Relaxed crystal structures

ScTi4S8 (R-3m), relaxed in r2SCAN:
{"group": "R-3m", "cell": {"a": 6.87, "c": 18.076}, "sites": [["Sc", "3a", 0, 0, 0], ["Ti", "3b", 0, 0, 0.5], ["Ti", "9d", 0.5, 0, 0.5], ["S", "6c", 0, 0, 0.2433], ["S", "18h", 0.1648, 0.8352, 0.5802]]}

LaTi4S8 (R-3m), relaxed in r2SCAN:
{"group": "R-3m", "cell": {"a": 6.903, "c": 20.492}, "sites": [["La", "3a", 0, 0, 0], ["Ti", "3b", 0, 0, 0.5], ["Ti", "9d", 0.5, 0, 0.5], ["S", "6c", 0, 0, 0.2347], ["S", "18h", 0.1635, 0.8365, 0.5702]]}

ScTi4Se8 (C2), relaxed in r2SCAN:
{"group": "C2", "cell": {"a": 12.552, "b": 7.274, "c": 7.595, "beta": 123.69}, "sites": [["Sc", "2a", 0, 0, 0], ["Ti", "2b", 0, 0.5082, 0.5], ["Ti", "2b", 0, 0.9629, 0.5], ["Ti", "4c", 0.2457, 0.7181, 0.5009], ["Se", "4c", 0.0024, 0.7283, 0.7575], ["Se", "4c", 0.0044, 0.2316, 0.2715], ["Se", "4c", 0.2454, 0.9736, 0.7326], ["Se", "4c", 0.2456, 0.4746, 0.743]]}

ScZr4S8 (R-3m), relaxed in r2SCAN:
{"group": "R-3m", "cell": {"a": 7.262, "c": 18.206}, "sites": [["Sc", "3a", 0, 0, 0], ["Zr", "3b", 0, 0, 0.5], ["Zr", "9d", 0.5, 0, 0.5], ["S", "6c", 0, 0, 0.2467], ["S", "18h", 0.1661, 0.8339, 0.5844]]}

LaTi4Se8 (R-3m), relaxed in r2SCAN:
{"group": "R-3m", "cell": {"a": 7.309, "c": 21.15}, "sites": [["La", "3a", 0, 0, 0], ["Ti", "3b", 0, 0, 0.5], ["Ti", "9d", 0.5, 0, 0.5], ["Se", "6c", 0, 0, 0.2364], ["Se", "18h", 0.1629, 0.8371, 0.5717]]}

LaTi4Se8 (C2), relaxed in r2SCAN:
{"group": "C2", "cell": {"a": 12.674, "b": 7.332, "c": 8.219, "beta": 121.27}, "sites": [["La", "2a", 0, 0, 0], ["Ti", "2b", 0, 0.4996, 0.5], ["Ti", "2b", 0, 0.9525, 0.5], ["Ti", "4c", 0.2444, 0.7081, 0.4979], ["Se", "4c", 0.9954, 0.7159, 0.7326], ["Se", "4c", 0.0131, 0.2253, 0.3019], ["Se", "4c", 0.2378, 0.9613, 0.7091], ["Se", "4c", 0.2345, 0.4643, 0.7153]]}

ScZr4Se8 (R-3m), relaxed in r2SCAN:
{"group": "R-3m", "cell": {"a": 7.531, "c": 19.169}, "sites": [["Sc", "3a", 0, 0, 0], ["Zr", "3b", 0, 0, 0.5], ["Zr", "9d", 0.5, 0, 0.5], ["Se", "6c", 0, 0, 0.2487], ["Se", "18h", 0.1647, 0.8353, 0.5857]]}

Sc4TiS8 (R-3m), relaxed in r2SCAN:
{"group": "R-3m", "cell": {"a": 7.186, "c": 17.916}, "sites": [["Sc", "3a", 0, 0, 0], ["Ti", "3b", 0, 0, 0.5], ["Sc", "9d", 0.5, 0, 0.5], ["S", "6c", 0, 0, 0.2442], ["S", "18h", 0.1608, 0.8392, 0.582]]}
